Relaxed structures from a DFT study of the reaction N2H4(g) → N2H3* + H* (dissociative adsorption; N2H3 goes to the Al atom and H to the N atom) at two bonded surface atoms (bare Al and bare N) on clean AlN(10-10)

They can include metastable forms and reference structures, such as a clean host or a free molecule. Learned potentials proposed many of the starting structures, and made any amorphous part.

A slab (Al48H20N50), relaxed in r2SCAN+rVV10 with the first 48 atoms held:
118
Lattice="12.4152 0 0 0 9.9456 0 0 0 22.5" pbc="T T F"
H 0 4.48 6
H 3.104 4.48 6
H 6.208 4.48 6
H 9.311 4.48 6
H 0 9.453 6
H 3.104 9.453 6
H 6.208 9.453 6
H 9.311 9.453 6
H 0 2.213 6.542
H 3.104 2.213 6.542
H 6.208 2.213 6.542
H 9.311 2.213 6.542
H 0 7.186 6.542
H 3.104 7.186 6.542
H 6.208 7.186 6.542
H 9.311 7.186 6.542
Al 0 0 7.501
Al 3.104 0 7.501
Al 6.208 0 7.501
Al 9.311 0 7.501
N 0 1.898 7.501
N 3.104 1.898 7.501
N 6.208 1.898 7.501
N 9.311 1.898 7.501
Al 0 4.973 7.501
Al 3.104 4.973 7.501
Al 6.208 4.973 7.501
Al 9.311 4.973 7.501
N 0 6.871 7.501
N 3.104 6.871 7.501
N 6.208 6.871 7.501
N 9.311 6.871 7.501
Al 1.552 2.486 8.397
Al 4.656 2.486 8.397
Al 7.76 2.486 8.397
Al 10.863 2.486 8.397
N 1.552 4.385 8.397
N 4.656 4.385 8.397
N 7.76 4.385 8.397
N 10.863 4.385 8.397
Al 1.552 7.459 8.397
Al 4.656 7.459 8.397
Al 7.76 7.459 8.397
Al 10.863 7.459 8.397
N 1.552 9.357 8.397
N 4.656 9.357 8.397
N 7.76 9.357 8.397
N 10.863 9.357 8.397
N 1.544 1.872 10.172
N 4.663 1.872 10.172
N 7.76 1.876 10.179
N 10.863 1.876 10.179
Al 1.548 4.946 10.185
Al 4.659 4.947 10.185
Al 7.757 4.943 10.203
Al 10.866 4.943 10.203
N 1.549 6.848 10.166
N 4.658 6.848 10.166
N 7.75 6.852 10.192
N 10.873 6.852 10.192
Al 1.548 9.907 10.194
Al 4.659 9.907 10.195
Al 7.757 9.905 10.2
Al 10.866 9.905 10.2
Al 0 2.48 11.043
Al 3.104 2.458 11.024
Al 6.208 2.48 11.043
Al 9.311 2.482 11.044
Al 3.104 7.469 11.036
N 3.104 4.34 11.056
N 0.009 4.369 11.104
N 6.199 4.369 11.104
N 9.311 4.368 11.099
Al 0.024 7.452 11.079
Al 6.183 7.452 11.079
Al 9.311 7.453 11.052
N 0.001 9.338 11.093
N 6.207 9.338 11.093
N 9.311 9.339 11.092
N 3.104 9.355 11.074
N 3.104 6.823 12.777
N 0.005 1.858 12.879
N 3.104 1.861 12.862
N 6.202 1.858 12.879
N 9.311 1.856 12.879
Al 3.103 4.933 12.855
N 0.034 6.834 12.931
N 6.174 6.834 12.931
N 9.311 6.83 12.895
Al 3.104 9.89 12.948
Al 0.004 4.94 12.971
Al 6.203 4.94 12.97
Al 9.311 4.929 12.974
Al 0.022 9.886 12.965
Al 6.185 9.887 12.965
Al 9.311 9.898 12.961
Al 1.559 2.588 13.512
Al 4.649 2.588 13.512
Al 7.757 2.591 13.517
Al 10.866 2.591 13.517
Al 7.746 7.574 13.524
Al 10.877 7.574 13.524
N 7.752 4.34 13.745
N 10.87 4.34 13.746
Al 1.627 7.536 13.669
Al 4.581 7.537 13.669
N 1.565 9.322 13.737
N 4.643 9.322 13.737
N 7.755 9.325 13.733
N 10.868 9.325 13.733
N 1.581 4.349 13.762
N 4.626 4.35 13.762
H 2.047 5.582 15.109
H 4.16 5.579 15.098
N 2.362 6.565 15.356
N 3.848 6.562 15.354
H 2.042 6.807 16.289
H 4.17 6.793 16.289
